Relaxed surfaces of ScTi5N4 (C2/m)

Miller indices refer to the conventional cell with roughly a = 13.0 Å, b = 3.1 Å, c = 6.2 Å, beta = 105.1°. A slab's termination, or an adsorbate's site, needn't be the most stable one. Unless it was free, the lattice is the bulk crystal's, which may come from another functional.

A (100) slab with N2ScTi beyond the crystal's formula (N10Sc3Ti11), relaxed in r2SCAN:
24
Lattice="3.045 0 0 0 6.1516 0 0 0 27.492" pbc="T T F"
N 0 2.799 7.512
Sc 1.523 4.439 7.493
N 0 6.053 7.607
Ti 1.523 1.36 7.798
Ti 0 3.017 9.593
N 1.523 4.421 9.618
Ti 0 5.811 9.712
Ti 1.523 1.388 11.575
N 0 2.798 11.615
Ti 1.523 4.249 11.715
N 1.523 1.162 13.682
Sc 0 2.776 13.746
Ti 0 5.852 13.746
N 1.523 4.39 13.81
Ti 1.523 1.302 15.777
N 0 2.754 15.877
Ti 1.523 4.164 15.917
Ti 0 5.892 17.78
N 1.523 1.131 17.874
Ti 0 2.535 17.899
Ti 1.523 4.191 19.694
N 0 5.65 19.885
Sc 1.523 1.112 19.999
N 0 2.752 19.98

A (100) slab with N2Sc2Ti2 beyond the crystal's formula (N18Sc6Ti22), relaxed in r2SCAN:
46
Lattice="3.045 0 0 0 12.3032 0 0 0 27.492" pbc="T T F"
N 0 2.824 7.513
Sc 1.523 4.402 7.514
Sc 1.523 10.758 7.468
N 0 6.093 7.608
N 0 12.229 7.575
Ti 1.523 1.406 7.831
Ti 1.523 7.353 7.89
Ti 0 3.019 9.606
N 1.523 4.403 9.646
Ti 0 9.18 9.585
N 1.523 10.588 9.607
Ti 0 11.974 9.698
Ti 0 5.815 9.766
Ti 1.523 1.382 11.584
N 0 2.788 11.621
Ti 1.523 7.541 11.586
N 0 8.957 11.599
Ti 1.523 4.248 11.721
Ti 1.523 10.407 11.694
N 1.523 1.162 13.676
Sc 0 2.776 13.746
Ti 0 5.858 13.73
N 1.523 7.317 13.685
Sc 0 8.927 13.746
N 1.523 4.39 13.816
N 1.523 10.538 13.807
Ti 0 11.997 13.762
Ti 1.523 1.303 15.771
Ti 1.523 7.448 15.798
N 0 2.763 15.871
Ti 1.523 4.169 15.908
N 0 8.898 15.893
Ti 1.523 10.313 15.906
Ti 0 12.04 17.726
N 1.523 1.148 17.846
Ti 0 5.88 17.794
Ti 0 2.533 17.886
N 1.523 7.267 17.885
Ti 0 8.675 17.908
Ti 1.523 10.502 19.602
Ti 1.523 4.146 19.661
N 0 5.625 19.917
N 0 11.762 19.884
Sc 1.523 1.149 19.978
N 0 2.727 19.979
Sc 1.523 7.096 20.024

A (100) slab with ScTi beyond the crystal's formula (N8Sc3Ti11), relaxed in r2SCAN:
22
Lattice="3.045 0 0 0 6.1516 0 0 0 27.3515" pbc="T T F"
Sc 0 0.093 7.423
N 1.523 1.638 7.524
Ti 0 2.953 7.841
Ti 1.523 4.71 9.519
N 0 6.108 9.573
Ti 1.523 1.361 9.661
Ti 0 3.072 11.523
N 1.523 4.484 11.534
Ti 0 5.943 11.635
N 0 2.854 13.607
Ti 1.523 1.388 13.676
Sc 1.523 4.464 13.676
N 0 6.074 13.744
Ti 0 2.984 15.716
N 1.523 4.443 15.818
Ti 0 5.856 15.828
Ti 1.523 1.415 17.691
N 0 2.819 17.778
Ti 1.523 4.217 17.832
Ti 0 5.974 19.511
N 1.523 1.138 19.827
Sc 0 2.683 19.928
